Relaxed structures from a DFT study of W on Co's site at the basal ⟨a⟩ edge dislocation in Co (P63/mmc)

They can include metastable forms and reference structures, such as a clean host or a free molecule. Learned potentials proposed many of the starting structures, and made any amorphous part.

The defect in the dipole's cell (Co743W, net moment 1229.9 μB), relaxed in RPBE with the first 506 atoms held:
744
Lattice="39.1538 0 0 0.0682 24.4975 2.1788 0 0 8.7151" pbc="T T T"
Co 9.427 5.296 0.511
Co 12.111 5.293 0.528
Co 4.012 5.225 0.642
Co 6.728 5.303 0.561
Co 14.832 5.261 0.603
Co 19.924 0.987 0.742
Co 38.115 0.956 0.746
Co 1.569 1.085 0.725
Co 17.309 1.12 0.718
Co 4.181 1.202 0.7
Co 14.694 1.227 0.691
Co 6.795 1.272 0.68
Co 9.428 1.291 0.673
Co 12.07 1.279 0.676
Co 25.227 4.828 0.71
Co 27.77 4.785 0.712
Co 30.311 4.782 0.713
Co 32.853 4.818 0.712
Co 22.678 4.904 0.705
Co 35.397 4.888 0.71
Co 20.113 5.01 0.694
Co 37.952 4.985 0.704
Co 1.378 5.101 0.686
Co 17.511 5.135 0.667
Co 5.88 9.446 0.857
Co 10.704 9.447 0.927
Co 8.297 9.457 0.914
Co 13.114 9.45 0.887
Co 8.098 3.301 1.234
Co 10.758 3.294 1.22
Co 2.815 3.167 1.345
Co 16.056 3.208 1.316
Co 5.452 3.277 1.287
Co 13.414 3.287 1.257
Co 21.295 2.939 1.408
Co 36.756 2.914 1.421
Co 0.197 3.033 1.391
Co 18.688 3.068 1.37
Co 26.546 6.84 1.409
Co 29.05 6.818 1.407
Co 31.555 6.834 1.409
Co 24.046 6.899 1.417
Co 34.058 6.886 1.416
Co 21.556 6.989 1.432
Co 36.555 6.968 1.428
Co 39.034 7.077 1.449
Co 21.711 11.099 1.433
Co 36.426 11.074 1.426
Co 19.091 7.109 1.463
Co 2.326 7.209 1.496
Co 16.668 7.256 1.538
Co 19.27 11.233 1.478
Co 38.873 11.199 1.466
Co 2.159 11.333 1.507
Co 16.831 11.371 1.524
Co 38.774 15.333 1.453
Co 19.377 15.364 1.459
Co 2.073 15.455 1.482
Co 4.541 15.55 1.504
Co 16.923 15.485 1.489
Co 7.018 15.61 1.521
Co 9.498 15.634 1.53
Co 11.977 15.621 1.527
Co 14.454 15.571 1.511
Co 4.726 7.351 1.606
Co 4.603 11.448 1.552
Co 7.053 11.51 1.598
Co 9.497 11.519 1.625
Co 11.937 11.513 1.614
Co 14.385 11.471 1.573
Co 7.105 7.394 1.748
Co 14.284 7.38 1.679
Co 9.499 7.357 1.81
Co 11.901 7.366 1.789
Co 8.084 5.301 2.708
Co 10.768 5.293 2.689
Co 13.466 5.29 2.739
Co 2.685 5.163 2.847
Co 16.184 5.202 2.819
Co 5.364 5.279 2.782
Co 24.104 8.946 2.848
Co 26.58 8.887 2.831
Co 29.059 8.865 2.824
Co 31.539 8.88 2.83
Co 34.017 8.931 2.846
Co 0.264 1.021 2.915
Co 2.875 1.147 2.892
Co 18.617 1.054 2.909
Co 5.487 1.244 2.867
Co 16.001 1.18 2.883
Co 8.109 1.286 2.854
Co 10.75 1.288 2.852
Co 13.384 1.26 2.861
Co 26.499 4.802 2.89
Co 29.041 4.779 2.891
Co 31.582 4.795 2.891
Co 34.124 4.849 2.89
Co 23.953 4.862 2.887
Co 36.673 4.933 2.886
Co 0.084 5.042 2.875
Co 21.398 4.954 2.88
Co 18.818 5.07 2.862
Co 21.639 9.041 2.872
Co 36.488 9.019 2.867
Co 38.945 9.135 2.894
Co 19.189 9.169 2.905
Co 2.234 9.27 2.934
Co 19.297 13.301 2.887
Co 38.848 13.268 2.879
Co 2.138 13.397 2.919
Co 16.854 13.429 2.932
Co 2 17.507 2.923
Co 17 17.535 2.927
Co 4.494 17.596 2.936
Co 14.507 17.618 2.94
Co 6.996 17.656 2.944
Co 9.501 17.681 2.947
Co 12.005 17.668 2.946
Co 1.774 21.559 2.94
Co 17.234 21.588 2.938
Co 4.356 21.657 2.92
Co 6.929 21.723 2.91
Co 12.077 21.736 2.91
Co 14.652 21.68 2.919
Co 9.502 21.751 2.907
Co 16.754 9.315 2.956
Co 4.665 9.403 2.997
Co 14.325 9.43 3.032
Co 4.591 13.5 2.958
Co 14.402 13.522 2.971
Co 7.047 13.562 2.987
Co 9.499 13.581 2.998
Co 11.949 13.57 2.994
Co 9.501 9.449 3.107
Co 7.091 9.462 3.068
Co 11.908 9.45 3.091
Co 6.774 3.299 3.437
Co 9.428 3.297 3.399
Co 12.088 3.293 3.412
Co 1.503 3.099 3.549
Co 17.375 3.14 3.523
Co 4.133 3.23 3.496
Co 14.736 3.26 3.465
Co 22.59 2.884 3.6
Co 35.466 2.864 3.609
Co 19.995 3.001 3.57
Co 38.051 2.971 3.586
Co 27.798 6.824 3.586
Co 30.302 6.821 3.586
Co 22.799 6.94 3.602
Co 25.295 6.865 3.591
Co 32.807 6.855 3.591
Co 35.308 6.923 3.6
Co 20.319 7.046 3.622
Co 37.798 7.02 3.615
Co 1.109 7.141 3.646
Co 22.936 11.042 3.591
Co 35.2 11.022 3.585
Co 37.65 11.134 3.625
Co 20.49 11.164 3.634
Co 0.845 15.397 3.647
Co 3.142 19.59 3.646
Co 15.861 19.616 3.647
Co 5.689 19.667 3.643
Co 8.231 19.712 3.642
Co 10.772 19.718 3.642
Co 13.314 19.685 3.644
Co 0.411 23.512 3.613
Co 18.601 23.545 3.607
Co 3.012 23.633 3.595
Co 5.606 23.722 3.579
Co 13.402 23.739 3.573
Co 15.998 23.662 3.589
Co 8.2 23.768 3.565
Co 10.802 23.773 3.561
Co 17.873 7.18 3.671
Co 3.531 7.281 3.721
Co 0.939 11.266 3.665
Co 18.051 11.304 3.68
Co 3.38 11.396 3.708
Co 15.61 11.429 3.727
Co 18.152 15.428 3.654
Co 3.305 15.506 3.672
Co 15.69 15.533 3.68
Co 5.779 15.585 3.692
Co 8.258 15.627 3.706
Co 10.738 15.632 3.709
Co 13.216 15.601 3.699
Co 0.583 19.487 3.654
Co 18.421 19.517 3.656
Co 15.473 7.331 3.782
Co 5.828 11.487 3.755
Co 8.277 11.519 3.794
Co 10.717 11.517 3.803
Co 13.16 11.499 3.775
Co 5.916 7.396 3.861
Co 13.095 7.382 3.925
Co 8.299 7.373 3.97
Co 10.701 7.354 3.988
Co 6.728 5.302 4.919
Co 9.427 5.296 4.868
Co 12.111 5.294 4.886
Co 14.694 1.227 5.049
Co 6.795 1.272 5.037
Co 9.428 1.291 5.031
Co 12.07 1.279 5.034
Co 1.378 5.101 5.043
Co 17.511 5.135 5.024
Co 4.011 5.226 4.999
Co 14.831 5.261 4.96
Co 25.342 8.911 5.017
Co 27.82 8.871 5.004
Co 30.299 8.868 5.004
Co 32.779 8.901 5.016
Co 22.87 8.989 5.038
Co 35.254 8.971 5.035
Co 20.517 13.23 5.044
Co 37.628 13.2 5.037
Co 19.924 0.987 5.099
Co 38.115 0.956 5.104
Co 1.569 1.085 5.083
Co 17.309 1.12 5.075
Co 4.181 1.202 5.058
Co 25.227 4.828 5.067
Co 27.77 4.785 5.07
Co 30.311 4.782 5.07
Co 32.853 4.818 5.07
Co 22.678 4.904 5.063
Co 35.397 4.888 5.068
Co 20.113 5.01 5.052
Co 37.952 4.985 5.061
Co 20.412 9.102 5.065
Co 37.719 9.074 5.058
Co 1.014 9.201 5.09
Co 17.97 9.241 5.106
Co 3.45 9.34 5.14
Co 0.915 13.334 5.078
Co 18.077 13.368 5.088
Co 3.363 13.453 5.117
Co 15.628 13.481 5.131
Co 0.76 17.452 5.092
Co 18.241 17.482 5.096
Co 3.245 17.555 5.109
Co 5.744 17.63 5.119
Co 13.257 17.647 5.123
Co 15.755 17.58 5.113
Co 8.248 17.673 5.125
Co 10.753 17.679 5.126
Co 0.477 21.499 5.134
Co 18.531 21.53 5.132
Co 3.067 21.612 5.108
Co 15.941 21.639 5.106
Co 5.642 21.695 5.093
Co 8.215 21.742 5.087
Co 10.789 21.749 5.087
Co 13.364 21.713 5.092
Co 5.88 9.446 5.214
Co 15.539 9.382 5.171
Co 13.114 9.45 5.245
Co 5.819 13.536 5.153
Co 8.274 13.576 5.174
Co 10.724 13.579 5.176
Co 13.175 13.552 5.164
Co 10.704 9.447 5.285
Co 8.297 9.457 5.272
Co 5.452 3.278 5.645
Co 8.099 3.301 5.591
Co 10.759 3.294 5.577
Co 13.414 3.287 5.615
Co 0.197 3.033 5.748
Co 18.688 3.068 5.727
Co 2.815 3.167 5.703
Co 16.056 3.208 5.674
Co 6.902 23.75 5.75
Co 9.5 23.775 5.739
Co 12.103 23.761 5.744
Co 21.295 2.939 5.766
Co 36.756 2.914 5.778
Co 26.546 6.84 5.767
Co 29.05 6.818 5.765
Co 31.555 6.834 5.767
Co 24.046 6.899 5.774
Co 34.058 6.886 5.774
Co 21.556 6.989 5.789
Co 36.555 6.968 5.786
Co 19.091 7.109 5.82
Co 39.034 7.077 5.806
Co 21.711 11.099 5.791
Co 36.426 11.074 5.784
Co 19.27 11.233 5.835
Co 38.873 11.199 5.823
Co 38.774 15.333 5.81
Co 19.377 15.364 5.816
Co 2.073 15.455 5.839
Co 16.923 15.485 5.847
Co 1.865 19.542 5.828
Co 4.416 19.633 5.823
Co 17.138 19.57 5.829
Co 6.96 19.694 5.821
Co 9.501 19.72 5.82
Co 12.043 19.706 5.822
Co 14.587 19.655 5.824
Co 38.261 23.447 5.803
Co 19.906 23.478 5.797
Co 1.712 23.575 5.783
Co 17.298 23.608 5.777
Co 4.309 23.683 5.766
Co 14.7 23.706 5.76
Co 2.326 7.209 5.854
Co 16.668 7.256 5.895
Co 2.159 11.333 5.865
Co 4.603 11.448 5.91
Co 16.831 11.371 5.882
Co 14.385 11.471 5.93
Co 4.541 15.55 5.861
Co 7.018 15.61 5.879
Co 9.498 15.634 5.888
Co 11.977 15.621 5.884
Co 14.454 15.571 5.869
Co 4.726 7.352 5.964
Co 14.284 7.38 6.036
Co 7.053 11.51 5.956
Co 9.497 11.519 5.982
Co 11.937 11.513 5.972
Co 7.105 7.393 6.106
Co 11.901 7.366 6.147
Co 9.498 7.357 6.167
Co 10.768 5.293 7.047
Co 5.364 5.28 7.14
Co 8.084 5.301 7.065
Co 13.467 5.29 7.097
Co 2.875 1.147 7.249
Co 5.487 1.244 7.225
Co 16.001 1.18 7.24
Co 8.109 1.286 7.211
Co 10.75 1.288 7.21
Co 13.385 1.26 7.218
Co 26.499 4.802 7.247
Co 29.041 4.779 7.249
Co 31.582 4.795 7.249
Co 34.124 4.849 7.248
Co 23.953 4.862 7.244
Co 36.673 4.933 7.244
Co 0.084 5.042 7.233
Co 21.398 4.954 7.237
Co 18.818 5.07 7.22
Co 2.685 5.163 7.205
Co 16.184 5.202 7.176
Co 24.104 8.946 7.205
Co 26.58 8.887 7.188
Co 29.059 8.865 7.181
Co 31.539 8.88 7.188
Co 34.017 8.931 7.204
Co 21.639 9.041 7.229
Co 36.488 9.019 7.225
Co 19.297 13.3 7.245
Co 38.848 13.268 7.237
Co 0.264 1.021 7.273
Co 18.617 1.054 7.266
Co 38.945 9.135 7.252
Co 19.189 9.169 7.262
Co 2.234 9.27 7.291
Co 16.754 9.314 7.314
Co 2.138 13.397 7.276
Co 16.854 13.429 7.289
Co 4.591 13.5 7.315
Co 14.402 13.522 7.328
Co 7.047 13.562 7.345
Co 2 17.507 7.28
Co 17.001 17.535 7.285
Co 4.494 17.596 7.293
Co 14.507 17.618 7.297
Co 6.996 17.656 7.302
Co 9.501 17.681 7.305
Co 12.005 17.668 7.304
Co 1.774 21.558 7.298
Co 17.234 21.588 7.296
Co 4.356 21.658 7.278
Co 6.929 21.723 7.268
Co 12.077 21.736 7.267
Co 14.652 21.68 7.276
Co 9.502 21.751 7.265
Co 4.665 9.403 7.354
Co 14.325 9.43 7.389
Co 7.091 9.461 7.426
Co 11.908 9.45 7.449
Co 9.499 13.581 7.356
Co 11.949 13.57 7.351
Co 9.501 9.449 7.464
Co 6.773 3.299 7.794
Co 9.428 3.296 7.756
Co 12.088 3.293 7.769
Co 14.736 3.26 7.823
Co 19.995 3.001 7.927
Co 38.051 2.971 7.944
Co 1.503 3.099 7.906
Co 17.375 3.14 7.881
Co 4.133 3.23 7.853
Co 27.798 6.824 7.944
Co 30.302 6.821 7.944
Co 25.295 6.865 7.948
Co 32.807 6.855 7.948
Co 22.936 11.042 7.948
Co 35.2 11.022 7.943
Co 5.605 23.722 7.937
Co 13.402 23.739 7.93
Co 15.998 23.662 7.947
Co 8.2 23.768 7.922
Co 10.802 23.773 7.919
Co 22.59 2.884 7.958
Co 35.466 2.864 7.967
Co 22.799 6.94 7.959
Co 35.308 6.923 7.958
Co 20.319 7.046 7.98
Co 37.798 7.02 7.973
Co 1.109 7.141 8.003
Co 17.873 7.18 8.028
Co 37.65 11.134 7.982
Co 20.49 11.164 7.992
Co 0.939 11.266 8.022
Co 18.051 11.304 8.037
Co 0.845 15.397 8.005
Co 18.152 15.428 8.011
Co 3.305 15.506 8.03
Co 15.69 15.532 8.037
Co 5.779 15.585 8.049
Co 0.583 19.487 8.012
Co 18.421 19.517 8.013
Co 3.142 19.59 8.003
Co 15.861 19.616 8.005
Co 5.689 19.667 8
Co 8.231 19.712 7.999
Co 10.772 19.718 8
Co 13.314 19.685 8.001
Co 0.411 23.512 7.971
Co 18.601 23.545 7.965
Co 3.012 23.633 7.953
Co 3.531 7.281 8.078
Co 15.473 7.33 8.139
Co 3.38 11.396 8.066
Co 15.61 11.429 8.085
Co 5.828 11.487 8.112
Co 13.16 11.5 8.132
Co 8.258 15.627 8.063
Co 10.738 15.632 8.067
Co 13.216 15.601 8.056
Co 5.916 7.397 8.218
Co 8.276 11.519 8.152
Co 10.717 11.517 8.16
Co 8.298 7.372 8.327
Co 10.701 7.354 8.346
Co 13.095 7.382 8.282
Co 25.342 8.911 9.374
Co 27.82 8.871 9.362
Co 30.299 8.868 9.361
Co 32.779 8.901 9.373
Co 22.87 8.989 9.395
Co 35.254 8.971 9.392
Co 20.412 9.102 9.423
Co 37.719 9.074 9.416
Co 1.014 9.201 9.448
Co 20.517 13.23 9.401
Co 37.628 13.2 9.395
Co 0.915 13.334 9.435
Co 18.077 13.368 9.446
Co 0.76 17.452 9.449
Co 5.642 21.695 9.45
Co 8.215 21.742 9.444
Co 10.789 21.749 9.444
Co 13.364 21.713 9.449
Co 17.97 9.241 9.464
Co 3.45 9.34 9.498
Co 15.539 9.382 9.529
Co 3.363 13.453 9.475
Co 5.819 13.536 9.511
Co 15.628 13.481 9.489
Co 8.274 13.576 9.531
Co 10.724 13.579 9.534
Co 13.175 13.551 9.521
Co 18.241 17.482 9.453
Co 3.245 17.555 9.466
Co 5.744 17.63 9.477
Co 13.257 17.647 9.48
Co 15.755 17.58 9.471
Co 8.248 17.673 9.482
Co 10.753 17.679 9.484
Co 0.477 21.499 9.492
Co 18.531 21.53 9.49
Co 3.066 21.612 9.465
Co 15.941 21.639 9.463
Co 1.712 23.575 10.14
Co 17.298 23.608 10.134
Co 4.309 23.683 10.124
Co 6.902 23.75 10.108
Co 14.7 23.706 10.117
Co 9.5 23.776 10.097
Co 12.103 23.761 10.102
Co 1.865 19.542 10.185
Co 4.416 19.632 10.18
Co 17.138 19.57 10.187
Co 6.96 19.694 10.178
Co 9.501 19.72 10.178
Co 12.043 19.706 10.179
Co 14.587 19.655 10.181
Co 38.261 23.447 10.16
Co 19.906 23.478 10.154
Co 27.725 0.728 0.79
Co 30.327 0.724 0.791
Co 25.123 0.779 0.775
Co 32.926 0.766 0.777
Co 35.517 0.843 0.763
Co 22.528 0.865 0.76
Co 24.245 15.09 1.346
Co 33.904 15.073 1.343
Co 29.032 2.747 1.447
Co 23.88 2.84 1.432
Co 26.457 2.774 1.443
Co 31.605 2.766 1.445
Co 34.178 2.824 1.438
Co 26.614 10.934 1.365
Co 29.065 10.915 1.355
Co 31.517 10.926 1.364
Co 24.161 10.995 1.393
Co 33.973 10.98 1.389
Co 21.816 15.222 1.415
Co 36.335 15.196 1.41
Co 29.078 17.087 2.521
Co 26.689 17.13 2.594
Co 31.466 17.123 2.592
Co 26.627 12.987 2.749
Co 29.07 12.97 2.73
Co 31.513 12.979 2.748
Co 24.306 17.139 2.722
Co 33.85 17.121 2.718
Co 24.178 13.047 2.794
Co 33.963 13.03 2.791
Co 36.408 13.135 2.837
Co 21.736 13.161 2.842
Co 21.912 17.284 2.845
Co 36.243 17.258 2.841
Co 23.828 0.814 2.947
Co 34.219 0.797 2.95
Co 21.228 0.922 2.93
Co 36.815 0.896 2.934
Co 19.475 17.421 2.902
Co 38.68 17.391 2.898
Co 29.026 0.721 2.972
Co 31.628 0.743 2.967
Co 26.423 0.752 2.965
Co 22.456 21.327 3.019
Co 35.708 21.303 3.02
Co 38.33 21.435 2.972
Co 19.833 21.465 2.971
Co 25.094 21.228 3.075
Co 27.714 21.231 3.1
Co 30.452 21.226 3.101
Co 33.072 21.214 3.075
Co 27.872 15.038 3.432
Co 30.277 15.034 3.431
Co 27.84 10.921 3.537
Co 30.291 10.916 3.536
Co 32.689 15.041 3.483
Co 25.46 15.053 3.486
Co 25.168 2.803 3.617
Co 27.745 2.756 3.625
Co 30.318 2.752 3.626
Co 32.892 2.792 3.621
Co 32.745 10.948 3.553
Co 25.388 10.959 3.555
Co 35.118 15.128 3.558
Co 23.032 15.151 3.562
Co 20.599 15.295 3.618
Co 37.552 15.266 3.612
Co 21.212 23.413 3.629
Co 36.957 23.385 3.635
Co 34.504 19.248 3.727
Co 23.654 19.269 3.726
Co 21.005 19.397 3.677
Co 37.153 19.369 3.676
Co 26.439 23.243 3.681
Co 29.088 23.197 3.685
Co 31.736 23.233 3.683
Co 23.826 23.298 3.655
Co 34.347 23.279 3.659
Co 26.342 19.202 3.807
W 29.079 19.229 3.828
Co 31.816 19.192 3.807
Co 27.866 17.099 4.748
Co 30.29 17.096 4.747
Co 25.486 17.105 4.828
Co 32.67 17.093 4.825
Co 25.402 13.009 4.948
Co 27.849 12.975 4.914
Co 30.291 12.971 4.913
Co 32.739 12.997 4.946
Co 22.955 13.098 4.997
Co 35.187 13.076 4.993
Co 23.11 17.207 4.971
Co 35.046 17.184 4.967
Co 25.125 0.775 5.133
Co 32.925 0.762 5.135
Co 35.516 0.842 5.12
Co 22.528 0.864 5.117
Co 37.458 17.326 5.055
Co 20.697 17.355 5.058
Co 27.726 0.73 5.15
Co 30.326 0.725 5.151
Co 34.387 21.243 5.225
Co 23.777 21.263 5.225
Co 21.142 21.396 5.171
Co 37.021 21.368 5.173
Co 26.438 21.2 5.279
Co 29.084 21.225 5.34
Co 31.729 21.191 5.28
Co 26.664 15.034 5.636
Co 29.074 15.039 5.604
Co 31.484 15.027 5.634
Co 26.614 10.934 5.722
Co 29.065 10.915 5.713
Co 31.517 10.926 5.721
Co 33.972 10.98 5.747
Co 24.244 15.089 5.704
Co 33.905 15.072 5.7
Co 29.032 2.749 5.805
Co 23.881 2.839 5.789
Co 26.457 2.772 5.8
Co 31.605 2.765 5.803
Co 34.178 2.823 5.795
Co 24.161 10.996 5.75
Co 21.815 15.222 5.772
Co 36.335 15.196 5.767
Co 38.449 19.429 5.841
Co 19.709 19.459 5.843
Co 33.04 23.236 5.848
Co 22.52 23.349 5.821
Co 25.134 23.25 5.845
Co 35.651 23.325 5.825
Co 25.017 19.217 5.949
Co 22.321 19.331 5.875
Co 35.837 19.306 5.875
Co 27.757 23.222 5.86
Co 30.419 23.217 5.861
Co 27.716 19.192 6.05
Co 30.444 19.188 6.049
Co 33.14 19.202 5.95
Co 26.676 17.112 6.945
Co 29.078 17.137 6.897
Co 31.48 17.105 6.943
Co 26.627 12.984 7.107
Co 29.07 12.972 7.087
Co 31.513 12.977 7.106
Co 33.963 13.029 7.149
Co 24.301 17.14 7.082
Co 33.855 17.122 7.078
Co 24.178 13.046 7.152
Co 36.408 13.135 7.195
Co 21.736 13.161 7.199
Co 21.909 17.283 7.203
Co 36.247 17.256 7.199
Co 26.423 0.749 7.322
Co 29.026 0.723 7.33
Co 31.627 0.74 7.323
Co 23.826 0.816 7.303
Co 34.222 0.798 7.306
Co 21.227 0.922 7.287
Co 36.815 0.896 7.291
Co 19.474 17.421 7.26
Co 38.681 17.391 7.256
Co 38.33 21.435 7.329
Co 19.832 21.465 7.328
Co 25.094 21.225 7.429
Co 33.072 21.211 7.43
Co 22.455 21.327 7.375
Co 35.709 21.303 7.376
Co 27.747 21.199 7.495
Co 30.419 21.195 7.495
Co 27.871 15.039 7.788
Co 30.278 15.035 7.787
Co 32.691 15.039 7.843
Co 25.458 15.051 7.846
Co 27.841 10.92 7.894
Co 30.29 10.916 7.894
Co 32.744 10.949 7.911
Co 25.388 10.96 7.913
Co 35.12 15.128 7.916
Co 23.03 15.15 7.92
Co 25.169 2.803 7.974
Co 27.744 2.756 7.982
Co 30.319 2.752 7.983
Co 32.892 2.791 7.979
Co 20.598 15.294 7.975
Co 37.553 15.265 7.97
Co 21.006 19.397 8.034
Co 37.152 19.369 8.033
Co 26.445 23.23 8.032
Co 29.087 23.2 8.035
Co 31.73 23.221 8.034
Co 23.827 23.296 8.013
Co 34.346 23.277 8.017
Co 21.212 23.412 7.987
Co 36.956 23.384 7.992
Co 34.505 19.249 8.085
Co 23.652 19.27 8.085
Co 26.356 19.202 8.157
Co 29.079 19.202 8.198
Co 31.802 19.192 8.158
Co 27.879 17.126 9.081
Co 30.277 17.122 9.08
Co 25.494 17.108 9.187
Co 32.662 17.096 9.183
Co 25.403 13.01 9.308
Co 27.847 12.975 9.271
Co 30.294 12.971 9.27
Co 32.738 12.998 9.305
Co 23.112 17.209 9.329
Co 35.043 17.186 9.325
Co 22.956 13.098 9.355
Co 35.187 13.077 9.351
Co 37.457 17.326 9.413
Co 20.698 17.355 9.416
Co 21.141 21.397 9.529
Co 37.022 21.369 9.529
Co 26.409 21.206 9.634
Co 31.757 21.197 9.635
Co 34.392 21.248 9.582
Co 23.773 21.268 9.582
Co 29.083 21.193 9.688
Co 26.667 15.046 9.994
Co 29.074 15.023 9.95
Co 31.482 15.037 9.992
Co 22.32 19.333 10.234
Co 35.837 19.308 10.234
Co 38.449 19.429 10.199
Co 19.708 19.459 10.2
Co 27.765 23.216 10.209
Co 30.41 23.211 10.209
Co 33.039 23.242 10.207
Co 25.135 23.257 10.204
Co 35.651 23.326 10.183
Co 22.52 23.35 10.179
Co 25.011 19.222 10.303
Co 27.694 19.197 10.325
Co 30.464 19.193 10.326
Co 33.146 19.206 10.303
